Relaxed crystal structures

La2SnBi (Cmcm), relaxed in r2SCAN+rVV10:
{"group": "Cmcm", "cell": {"a": 4.77, "b": 25.308, "c": 4.542}, "sites": [["La", "4c", 0, 0.0623, 0.25], ["La", "4c", 0, 0.3175, 0.25], ["Sn", "4c", 0, 0.4571, 0.25], ["Bi", "4c", 0, 0.1884, 0.25]]}

Ba3La13Bi12 (R3), relaxed in r2SCAN+rVV10:
{"group": "R3", "cell": {"a": 14.131, "c": 17.233}, "sites": [["La", "3a", 0, 0, 0.075], ["La", "3a", 0, 0, 0.3248], ["La", "3a", 0, 0, 0.5807], ["La", "3a", 0, 0, 0.8265], ["Ba", "9b", 0.1181, 0.7396, 0.3155], ["La", "9b", 0.1175, 0.7357, 0.8158], ["La", "9b", 0.6188, 0.7371, 0.5664], ["La", "9b", 0.6197, 0.7419, 0.064], ["Bi", "9b", 0.1685, 0.9645, 0.2097], ["Bi", "9b", 0.1701, 0.9562, 0.719], ["Bi", "9b", 0.8285, 0.5382, 0.2949], ["Bi", "9b", 0.8237, 0.5341, 0.799]]}

La4Mg3MnBi4 (P-42m), relaxed in r2SCAN+rVV10:
{"group": "P-42m", "cell": {"a": 6.41, "c": 8.408}, "sites": [["La", "4n", 0.2505, 0.2505, 0.6492], ["Mn", "1a", 0, 0, 0], ["Mg", "1d", 0.5, 0.5, 0], ["Mg", "2e", 0.5, 0, 0], ["Bi", "4n", 0.2459, 0.2459, 0.246]]}

LaMgBi (P4/nmm), relaxed in r2SCAN+rVV10:
{"group": "P4/nmm", "origin": 2, "cell": {"a": 4.565, "c": 8.782}, "sites": [["La", "2c", 0.25, 0.25, 0.3381], ["Mg", "2a", 0.75, 0.25, 0], ["Bi", "2c", 0.25, 0.25, 0.7218]]}

Ba5NiBi2 (Pbam), relaxed in r2SCAN:
{"group": "Pbam", "cell": {"a": 9.244, "b": 13.776, "c": 5.192}, "sites": [["Ba", "2a", 0, 0, 0], ["Ba", "4g", 0.1307, 0.3083, 0], ["Ba", "4h", 0.1925, 0.5755, 0.5], ["Ni", "2c", 0, 0.5, 0], ["Bi", "4h", 0.0788, 0.8291, 0.5]]}

Sr5NiBi2 (Pbam), relaxed in r2SCAN+rVV10:
{"group": "Pbam", "cell": {"a": 8.732, "b": 13.14, "c": 4.898}, "sites": [["Sr", "2a", 0, 0, 0], ["Sr", "4g", 0.1383, 0.3049, 0], ["Sr", "4h", 0.1893, 0.5748, 0.5], ["Ni", "2c", 0, 0.5, 0], ["Bi", "4h", 0.0732, 0.8284, 0.5]]}

Ba5NiBi2 (Pbam), relaxed in r2SCAN+rVV10:
{"group": "Pbam", "cell": {"a": 9.125, "b": 13.674, "c": 5.163}, "sites": [["Ba", "2a", 0, 0, 0], ["Ba", "4g", 0.1297, 0.3072, 0], ["Ba", "4h", 0.193, 0.5748, 0.5], ["Ni", "2c", 0, 0.5, 0], ["Bi", "4h", 0.0807, 0.8293, 0.5]]}

Ba4SrNiBi2 (Pbam), relaxed in r2SCAN+rVV10:
{"group": "Pbam", "cell": {"a": 9.198, "b": 13.488, "c": 5.067}, "sites": [["Sr", "2a", 0, 0, 0], ["Ba", "4g", 0.1336, 0.3064, 0], ["Ba", "4h", 0.1934, 0.5747, 0.5], ["Ni", "2c", 0, 0.5, 0], ["Bi", "4h", 0.0776, 0.8341, 0.5]]}

Ba4SrNiBi2 (Pbam), relaxed in PBEsol:
{"group": "Pbam", "cell": {"a": 9.054, "b": 13.384, "c": 5.013}, "sites": [["Sr", "2a", 0, 0, 0], ["Ba", "4g", 0.133, 0.3037, 0], ["Ba", "4h", 0.1913, 0.5736, 0.5], ["Ni", "2c", 0, 0.5, 0], ["Bi", "4h", 0.0793, 0.8352, 0.5]]}

Ba12Ni2Bi5Te (Pm), relaxed in r2SCAN+rVV10:
{"group": "Pm", "cell": {"a": 13.898, "b": 4.851, "c": 13.858, "beta": 120.64}, "sites": [["Ba", "1a", 0.511, 0, 0.374], ["Ba", "1a", 0.6293, 0, 0.15], ["Ba", "1a", 0.8586, 0, 0.4929], ["Ba", "1b", 0.495, 0.5, 0.6435], ["Ba", "1b", 0.3762, 0.5, 0.864], ["Ba", "1b", 0.1477, 0.5, 0.5226], ["Ba", "1a", 0.2164, 0, 0.0081], ["Ba", "1a", 1.0116, 0, 0.2395], ["Ba", "1a", 0.7877, 0, 0.7941], ["Ba", "1b", 0.7966, 0.5, 1.0166], ["Ba", "1b", -0.0011, 0.5, 0.7859], ["Ba", "1b", 0.2184, 0.5, 0.2278], ["Ni", "2c", 0.0038, 0.2492, 0.01], ["Te", "1a", 0.3033, 0, 0.4551], ["Bi", "1a", 0.5739, 0, 0.8673], ["Bi", "1a", 0.148, 0, 0.7155], ["Bi", "1b", 0.7078, 0.5, 0.5734], ["Bi", "1b", 0.4332, 0.5, 0.1472], ["Bi", "1b", 0.8553, 0.5, 0.3006]]}

Ba5NiBi2 (Pnnm), relaxed in r2SCAN+rVV10:
{"group": "Pnnm", "cell": {"a": 9.755, "b": 13.585, "c": 10.048}, "sites": [["Ba", "4e", 0, 0, 0.2532], ["Ba", "8h", 0.114, 0.3158, 0.2226], ["Ba", "4g", 0.2348, 0.5991, 0], ["Ba", "4g", 0.2013, 0.5736, 0.5], ["Ni", "4f", 0, 0.5, 0.1192], ["Bi", "4g", 0.1016, 0.839, 0], ["Bi", "4g", 0.088, 0.8183, 0.5]]}

La2PbBi (Cmcm), relaxed in r2SCAN:
{"group": "Cmcm", "cell": {"a": 4.772, "b": 25.623, "c": 4.643}, "sites": [["La", "4c", 0, 0.0621, 0.25], ["La", "4c", 0, 0.3157, 0.25], ["Pb", "4c", 0, 0.4533, 0.25], ["Bi", "4c", 0, 0.1877, 0.25]]}

LaYPbBi (Cmcm), relaxed in r2SCAN:
{"group": "Cmcm", "cell": {"a": 4.635, "b": 25.039, "c": 4.557}, "sites": [["La", "4c", 0, 0.064, 0.25], ["Y", "4c", 0, 0.3154, 0.25], ["Pb", "4c", 0, 0.4513, 0.25], ["Bi", "4c", 0, 0.1911, 0.25]]}

La2PbBi (Pmmn), relaxed in r2SCAN+rVV10:
{"group": "Pmmn", "origin": 2, "cell": {"a": 4.737, "b": 4.624, "c": 25.471}, "sites": [["La", "2b", 0.25, 0.75, 0.9451], ["La", "2a", 0.25, 0.25, 0.8189], ["La", "2a", 0.25, 0.25, 0.3057], ["La", "2a", 0.25, 0.25, 0.5637], ["Pb", "2b", 0.25, 0.75, 0.0744], ["Pb", "2a", 0.25, 0.25, 0.1656], ["Bi", "2a", 0.25, 0.25, 0.6933], ["Bi", "2a", 0.25, 0.25, 0.4339]]}

La2PbBi (R-3m), relaxed in r2SCAN+rVV10:
{"group": "R-3m", "cell": {"a": 4.561, "c": 24.04}, "sites": [["La", "6c", 0, 0, 0.2484], ["Pb", "3a", 0, 0, 0], ["Bi", "3b", 0, 0, 0.5]]}

La2PbBi (I41/amd), relaxed in r2SCAN+rVV10:
{"group": "I4_1/amd", "origin": 2, "cell": {"a": 4.681, "c": 50.985}, "sites": [["La", "8e", 0, 0.25, 0.219], ["La", "8e", 0, 0.25, 0.0921], ["Pb", "8e", 0, 0.25, 0.0236], ["Bi", "8e", 0, 0.25, 0.1561]]}
